Relaxed surfaces of GeRh3Zn2 (P-3m1)

Miller indices refer to the conventional cell with roughly a = 4.2 Å, c = 5.2 Å. A slab's termination, or an adsorbate's site, needn't be the most stable one. Unless it was free, the lattice is the bulk crystal's, which may come from another functional.

A (10-12) slab (4 Ge, 12 Rh and 8 Zn atoms), relaxed in RPBE:
24
Lattice="4.2994 0 0 0 9.1299 0 0 0 20.9728" pbc="T T F"
Zn 0 9.111 7.023
Zn 0 6.176 7.191
Ge 0 3.063 7.258
Rh 2.15 4.485 7.309
Rh 2.15 1.57 7.388
Rh 2.15 7.707 7.412
Rh 0 1.473 9.347
Zn 2.15 6.056 9.342
Ge 2.15 0.026 9.432
Rh 0 4.617 9.411
Zn 2.15 3.111 9.518
Rh 0 7.649 9.486
Zn 0 3.02 11.454
Ge 0 6.106 11.541
Rh 2.15 7.612 11.487
Zn 0 0.075 11.631
Rh 2.15 1.514 11.562
Rh 2.15 4.658 11.626
Rh 0 4.561 13.585
Rh 0 7.554 13.561
Rh 0 1.646 13.664
Ge 2.15 3.069 13.715
Zn 2.15 9.085 13.781
Zn 2.15 6.151 13.949

A (10-12) slab with H added as an adsorbate (8 Ge, 1 H, 24 Rh and 16 Zn atoms), relaxed in RPBE with the first 24 atoms held:
49
Lattice="8.5988 0 0 0 9.1299 0 0 0 20.9728" pbc="T T F"
Zn 0 9.111 5.773
Zn 4.299 9.111 5.773
Zn 0 6.176 5.941
Zn 4.299 6.176 5.941
Ge 0 3.063 6.008
Ge 4.299 3.063 6.008
Rh 2.15 1.57 6.138
Rh 6.449 1.57 6.138
Rh 2.15 4.485 6.059
Rh 6.449 4.485 6.059
Rh 2.15 7.707 6.162
Rh 6.449 7.707 6.162
Rh 0 1.473 8.097
Rh 4.299 1.473 8.097
Zn 2.15 6.056 8.092
Zn 6.449 6.056 8.092
Ge 2.15 0.026 8.182
Ge 6.449 0.026 8.182
Rh 0 4.617 8.161
Rh 4.299 4.617 8.161
Rh 0 7.649 8.236
Rh 4.299 7.649 8.236
Zn 2.15 3.111 8.268
Zn 6.449 3.111 8.268
Zn 0 3.013 10.206
Zn 4.299 3.021 10.203
Rh 2.141 7.609 10.242
Rh 6.458 7.609 10.242
Rh 2.15 1.515 10.315
Rh 6.449 1.515 10.315
Ge 0 6.108 10.285
Ge 4.299 6.102 10.282
Zn 0 0.079 10.387
Zn 4.299 0.072 10.383
Rh 2.153 4.657 10.373
Rh 6.446 4.657 10.373
Rh 0 4.561 12.32
Rh 4.299 4.568 12.332
Rh 4.299 7.535 12.308
Rh 4.299 1.655 12.415
Rh 0 7.594 12.379
Rh 0 1.632 12.475
Ge 2.157 3.084 12.471
Ge 6.442 3.084 12.471
Zn 2.199 9.086 12.539
Zn 6.4 9.086 12.539
Zn 2.143 6.146 12.715
Zn 6.456 6.146 12.715
H 0 0.028 13.257

A (10-12) slab with H added as an adsorbate (8 Ge, 1 H, 24 Rh and 16 Zn atoms), relaxed in RPBE with the first 24 atoms held:
49
Lattice="8.5988 0 0 0 9.1299 0 0 0 20.9728" pbc="T T F"
Zn 0 9.111 5.773
Zn 4.299 9.111 5.773
Zn 0 6.176 5.941
Zn 4.299 6.176 5.941
Ge 0 3.063 6.008
Ge 4.299 3.063 6.008
Rh 2.15 1.57 6.138
Rh 6.449 1.57 6.138
Rh 2.15 4.485 6.059
Rh 6.449 4.485 6.059
Rh 2.15 7.707 6.162
Rh 6.449 7.707 6.162
Rh 0 1.473 8.097
Rh 4.299 1.473 8.097
Zn 2.15 6.056 8.092
Zn 6.449 6.056 8.092
Ge 2.15 0.026 8.182
Ge 6.449 0.026 8.182
Rh 0 4.617 8.161
Rh 4.299 4.617 8.161
Rh 0 7.649 8.236
Rh 4.299 7.649 8.236
Zn 2.15 3.111 8.268
Zn 6.449 3.111 8.268
Zn 4.293 3.021 10.208
Zn 8.597 3.022 10.208
Rh 2.146 7.614 10.231
Rh 6.484 7.614 10.227
Rh 2.143 1.511 10.316
Rh 6.45 1.515 10.318
Ge 4.303 6.113 10.292
Ge 8.593 6.083 10.285
Zn 0 0.073 10.393
Zn 4.304 0.071 10.375
Rh 2.137 4.668 10.385
Rh 6.44 4.66 10.38
Rh 8.574 4.549 12.345
Rh 4.274 4.575 12.337
Rh 4.298 7.555 12.3
Rh 4.282 1.634 12.409
Rh 8.587 1.657 12.413
Rh 8.574 7.518 12.355
Ge 2.147 3.076 12.477
Ge 6.418 3.072 12.471
Zn 2.121 9.077 12.544
Zn 6.453 9.08 12.554
Zn 6.435 6.144 12.742
Zn 2.132 6.168 12.738
H 0.558 7.212 13.84

A (10-12) slab with CH3 added as an adsorbate (1 C, 8 Ge, 3 H, 24 Rh and 16 Zn atoms), relaxed in RPBE with the first 24 atoms held:
52
Lattice="8.5988 0 0 0 9.1299 0 0 0 20.9728" pbc="T T F"
Zn 0 9.111 5.773
Zn 4.299 9.111 5.773
Zn 0 6.176 5.941
Zn 4.299 6.176 5.941
Ge 0 3.063 6.008
Ge 4.299 3.063 6.008
Rh 2.15 1.57 6.138
Rh 6.449 1.57 6.138
Rh 2.15 4.485 6.059
Rh 6.449 4.485 6.059
Rh 2.15 7.707 6.162
Rh 6.449 7.707 6.162
Rh 0 1.473 8.097
Rh 4.299 1.473 8.097
Zn 2.15 6.056 8.092
Zn 6.449 6.056 8.092
Ge 2.15 0.026 8.182
Ge 6.449 0.026 8.182
Rh 0 4.617 8.161
Rh 4.299 4.617 8.161
Rh 0 7.649 8.236
Rh 4.299 7.649 8.236
Zn 2.15 3.111 8.268
Zn 6.449 3.111 8.268
Zn 0.001 3.022 10.205
Zn 4.301 3.017 10.204
Rh 2.115 7.606 10.226
Rh 6.477 7.607 10.229
Rh 2.142 1.508 10.311
Rh 6.459 1.508 10.31
Ge 0.001 6.11 10.323
Ge 4.299 6.106 10.283
Zn 0 0.054 10.425
Zn 4.299 0.071 10.371
Rh 2.146 4.66 10.377
Rh 6.457 4.661 10.377
Rh 0.006 4.558 12.341
Rh 4.304 4.569 12.329
Rh 4.304 7.546 12.286
Rh 4.304 1.638 12.405
Rh 0.006 1.666 12.417
Ge 2.17 3.073 12.47
Ge 6.439 3.073 12.472
Rh 0.003 7.57 12.487
Zn 2.165 9.085 12.525
Zn 6.444 9.089 12.524
Zn 6.451 6.149 12.689
Zn 2.159 6.154 12.691
C 8.511 7.543 14.657
H 7.482 7.616 15.028
H 0.475 8.413 15.018
H 0.363 6.627 15.057
